Relaxed structures: P63/mmc Ru(10-10) on Fm-3m NaBr(100)

3 cells of Ru(10-10) on 2 of NaBr(100), with [0001] along [011]; the film is strained by +2.9% and −2.4% in the plane and +0.0% along its normal. The learned potential PET-MAD placed the film on the substrate, for up to three pairs of terminations. DFT then relaxed up to 6 Å on each side of the interface, with the rest of the substrate held and the rest of the film rigid, and the same atoms of each slab alone.

The interface (Br14Na14Ru30), relaxed in r2SCAN+rVV10:
58
Lattice="4.165 0 0 0 8.3299 0 0 0 43.2" pbc="T T F"
Br 2.084 2.077 6.559
Br 2.084 6.242 6.559
Na 0.003 4.162 6.688
Na 0.003 8.327 6.688
Na 2.091 2.085 9.549
Na 2.091 6.25 9.549
Br 0 4.162 9.587
Br 0 8.327 9.587
Na 0 0 12.519
Br 2.083 2.083 12.519
Na 0 4.165 12.519
Br 2.083 6.247 12.519
Br 0 0 15.465
Na 2.083 2.083 15.465
Br 0 4.165 15.465
Na 2.083 6.247 15.465
Na 0 0 18.41
Br 2.083 2.083 18.41
Na 0 4.165 18.41
Br 2.083 6.247 18.41
Na 2.094 2.084 21.263
Na 2.093 6.248 21.348
Br 0.011 4.186 21.376
Br 0.011 8.311 21.376
Br 2.106 2.086 24.1
Na 0.024 0.076 24.421
Na 0.024 4.095 24.422
Br 2.107 6.252 24.391
Ru 2.11 2.093 26.75
Ru 2.11 4.891 26.82
Ru 2.11 7.626 26.821
Ru 0.028 0.713 27.536
Ru 0.028 3.474 27.536
Ru 0.028 6.258 27.557
Ru 2.111 0.707 29.029
Ru 2.111 3.479 29.029
Ru 2.111 6.258 29.063
Ru 0.028 2.093 29.811
Ru 0.028 4.863 29.811
Ru 0.028 7.653 29.811
Ru 2.111 2.093 31.403
Ru 2.111 4.869 31.395
Ru 2.111 7.648 31.395
Ru 0.029 0.705 32.142
Ru 0.029 3.482 32.142
Ru 0.029 6.259 32.142
Ru 2.111 0.704 33.728
Ru 2.111 3.481 33.728
Ru 2.111 6.257 33.728
Ru 0.03 2.092 34.489
Ru 0.03 4.869 34.489
Ru 0.03 7.646 34.489
Ru 2.112 2.091 36.025
Ru 2.112 4.867 36.025
Ru 2.112 7.644 36.025
Ru 0.025 0.703 36.686
Ru 0.025 3.479 36.686
Ru 0.025 6.256 36.686

The strained slab of P63/mmc Ru(10-10) alone (Ru30), relaxed in r2SCAN+rVV10:
30
Lattice="4.165 0 0 0 8.3299 0 0 0 23.04" pbc="T T F"
Ru 2.115 2.094 6.562
Ru 2.115 4.871 6.562
Ru 2.115 7.648 6.562
Ru 0.033 0.706 7.281
Ru 0.033 3.483 7.281
Ru 0.033 6.259 7.281
Ru 2.115 0.706 8.801
Ru 2.115 3.483 8.801
Ru 2.115 6.259 8.801
Ru 0.033 2.094 9.569
Ru 0.033 4.871 9.569
Ru 0.033 7.648 9.569
Ru 2.115 2.094 11.142
Ru 2.115 4.871 11.142
Ru 2.115 7.648 11.142
Ru 0.033 0.707 11.893
Ru 0.033 3.483 11.893
Ru 0.033 6.26 11.893
Ru 2.115 0.705 13.479
Ru 2.115 3.482 13.479
Ru 2.115 6.258 13.479
Ru 0.034 2.094 14.24
Ru 0.034 4.87 14.24
Ru 0.034 7.647 14.24
Ru 2.116 2.092 15.776
Ru 2.116 4.868 15.776
Ru 2.116 7.645 15.776
Ru 0.029 0.704 16.437
Ru 0.029 3.48 16.437
Ru 0.029 6.257 16.437
